Relaxed point defects in ScHf15N31Li32 (Cm)

Each is one defect in a periodic cell, named by the atoms that it adds and removes. Nearby atoms may have rearranged, and its site needn't be the most stable one. Unless it was free, the lattice is the bulk crystal's, which may come from another functional.

One N vacancy (Hf30Li64N61Sc2, net moment 1 μB), relaxed in r2SCAN:
157
Lattice="0.002 0 -10.8555 11.2474 6.4972 -0.002 22.4948 0 -0.0041" pbc="T T T"
Hf 15.007 0 -10.854
Hf 9.374 3.276 -10.85
Hf 23.426 4.892 -10.851
Hf 29.074 4.878 -10.853
Hf 3.745 0 -10.833
Hf 12.18 1.599 -10.84
Hf 17.829 1.616 -10.849
Hf 15.031 3.236 -10.831
Hf 26.279 3.257 -10.843
N 5.624 0 -9.655
N 2.81 1.622 -9.662
N 8.434 1.617 -9.658
N 19.667 1.656 -9.67
N 5.618 3.242 -9.651
N 22.503 3.249 -9.681
N 11.258 3.253 -9.661
N 16.867 3.256 -9.651
N 8.424 4.845 -9.657
N 14.056 4.876 -9.657
N 19.681 4.88 -9.668
N 25.309 4.869 -9.657
N 22.501 6.495 -9.657
N 28.121 6.495 -9.656
N 14.063 1.623 -9.648
Li 21.522 1.668 -8.86
Li 1.873 0.014 -8.77
Li 4.696 1.623 -8.775
Li 10.296 1.615 -8.784
Li 15.94 1.612 -8.765
Li 7.501 3.246 -8.776
Li 24.364 3.215 -8.8
Li 13.114 3.27 -8.784
Li 18.748 3.274 -8.79
Li 10.284 4.856 -8.766
Li 15.949 4.878 -8.775
Li 21.534 4.882 -8.797
Li 27.187 4.877 -8.772
Li 18.755 6.49 -8.781
Li 24.387 6.494 -8.768
Li 30.036 6.484 -8.801
Li 22.512 3.328 -7.552
Li 5.624 0.008 -7.511
Li 11.253 0.001 -7.52
Li 2.834 1.622 -7.513
Li 8.433 1.635 -7.518
Li 14.058 1.635 -7.505
Li 19.598 1.631 -7.544
Li 5.634 3.247 -7.511
Li 11.238 3.221 -7.525
Li 16.87 3.24 -7.51
Li 14.081 4.876 -7.522
Li 19.696 4.852 -7.506
Li 25.305 4.86 -7.518
Li 30.932 4.883 -7.503
Li 28.129 6.495 -7.516
Li 11.231 6.483 -7.357
N 1.862 0.01 -6.591
N 13.123 0 -6.634
N 18.717 0.001 -6.63
N 4.692 1.629 -6.628
N 10.315 1.611 -6.641
N 15.925 1.626 -6.631
N 7.496 3.246 -6.63
N 24.361 3.241 -6.635
N 13.116 3.26 -6.636
N 18.745 3.252 -6.628
N 10.332 4.85 -6.604
N 15.937 4.874 -6.635
N 21.564 4.881 -6.634
N 27.174 4.865 -6.638
N 18.748 6.496 -6.639
Hf 9.374 0.018 -5.461
Hf 12.205 4.81 -5.503
Hf 15.004 0.003 -5.429
Hf 6.571 1.623 -5.436
Hf 12.183 1.611 -5.415
Hf 17.827 1.615 -5.436
Hf 23.559 1.697 -5.424
Hf 15.017 3.237 -5.406
Hf 9.377 3.265 -5.42
Hf 20.581 3.29 -5.35
Hf 26.291 3.273 -5.43
Hf 17.801 4.872 -5.447
Hf 23.426 4.891 -5.449
Hf 29.069 4.878 -5.428
Sc 31.767 6.438 -5.419
Hf 15.01 6.479 -5.409
N 22.502 3.23 -4.257
N 11.253 0 -4.226
N 2.806 1.616 -4.214
N 8.435 1.608 -4.228
N 14.062 1.623 -4.223
N 19.681 1.649 -4.243
N 5.617 3.241 -4.22
N 11.253 3.236 -4.227
N 16.865 3.255 -4.222
N 8.423 4.84 -4.216
N 14.074 4.867 -4.222
N 19.692 4.857 -4.225
N 25.316 4.873 -4.227
N 16.877 6.492 -4.227
N 28.116 6.493 -4.227
Li 10.296 1.604 -3.358
Li 21.546 1.626 -3.393
Li 13.113 3.269 -3.359
Li 18.75 6.495 -3.357
Li 18.749 0.001 -3.35
Li 4.709 1.622 -3.349
Li 15.943 1.616 -3.343
Li 7.493 3.233 -3.347
Li 18.712 3.247 -3.334
Li 24.38 3.269 -3.344
Li 10.292 4.796 -3.311
Li 15.959 4.87 -3.348
Li 21.566 4.913 -3.346
Li 27.185 4.879 -3.346
Li 13.173 6.456 -3.305
Li 24.378 6.49 -3.348
Li 5.619 0.001 -2.074
Li 11.257 0.011 -2.078
Li 2.849 1.626 -2.097
Li 8.439 1.631 -2.082
Li 14.059 1.629 -2.079
Li 19.692 1.622 -2.095
Li 11.242 3.191 -2.096
Li 16.86 3.241 -2.072
Li 22.469 3.271 -2.12
Li 28.12 3.254 -2.081
Li 14.109 4.85 -2.089
Li 19.687 4.862 -2.086
Li 25.316 4.881 -2.076
Li 30.917 4.871 -2.088
Li 28.111 6.496 -2.08
Li 33.716 6.487 -1.987
N 7.498 0 -1.209
N 13.121 0.002 -1.2
N 4.687 1.627 -1.203
N 10.319 1.612 -1.204
N 15.921 1.627 -1.199
N 21.588 1.641 -1.207
N 7.497 3.247 -1.203
N 18.742 3.249 -1.214
N 24.365 3.246 -1.223
N 13.119 3.25 -1.207
N 10.34 4.848 -1.19
N 15.935 4.867 -1.2
N 21.564 4.885 -1.22
N 27.172 4.87 -1.203
N 13.105 6.494 -1.184
N 29.961 6.496 -1.215
Hf 23.464 1.708 -0.118
Hf 12.218 4.784 -0.099
Sc 31.784 6.494 -0.084
Hf 9.362 0.002 -0.021
Hf 6.568 1.625 -0.002
Hf 20.616 3.227 -0.015
Hf 17.813 4.875 -0.01
